Relaxed point defects in CsTlHgF6 (P312)

Each is one defect in a periodic cell, named by the atoms that it adds and removes. Nearby atoms may have rearranged, and its site needn't be the most stable one. Unless it was free, the lattice is the bulk crystal's, which may come from another functional.

Tl in place of one Hg atom (Cs6F36Hg5Tl7, charge -1), relaxed in r2SCAN:
54
Lattice="9.1026 5.2554 0 0 10.5108 0 0 0 12.5626" pbc="T T T"
Cs 2.974 5.24 0.043
Cs 0.045 10.462 0.044
Cs 6.072 10.57 0.049
F 0.819 2.151 1.78
F 4.5 3.476 1.783
F 0.601 5.177 1.821
F 1.271 8.433 1.824
F 3.762 10.139 1.766
F 7.215 12.652 1.828
F 6.946 5.233 1.998
F 4.101 7.145 1.982
F 7.17 8.639 1.978
Tl 3.036 1.754 3.136
Tl 3.029 8.679 3.139
Tl 9.032 8.792 3.138
Hg 9.098 12.258 3.105
Tl 6.137 3.545 3.151
Hg 6.065 7.009 3.174
F 1.965 7.14 4.293
F 8.236 10.486 4.293
F 7.999 13.887 4.309
F 1.569 3.449 4.504
F 5.472 5.191 4.467
F 7.941 7.402 4.463
F 4.785 8.441 4.458
F 2.294 10.146 4.505
F 5.232 12.688 4.516
Cs 3.089 5.231 6.228
Cs 9.09 5.321 6.228
Cs 6.019 10.469 6.227
F 1.072 2.043 8.226
F 4.258 3.294 8.217
F 0.732 5.159 8.213
F 6.771 5.167 8.186
F 4.124 7.312 8.187
F 7.299 8.547 8.204
F 1.223 8.561 8.205
F 3.75 10.422 8.212
F 7.139 12.545 8.203
Hg 3.03 1.75 9.42
Tl 6.069 3.503 9.407
Hg 6.066 7.004 9.421
Tl 3.034 8.752 9.408
Tl 9.093 8.761 9.424
Hg 9.099 12.26 9.398
F 1.796 3.294 10.622
F 5.335 5.165 10.615
F 1.952 7.299 10.616
F 8.023 7.29 10.626
F 4.84 8.561 10.616
F 2.313 10.417 10.615
F 8.388 10.43 10.636
F 4.992 12.554 10.613
F 7.867 13.802 10.617
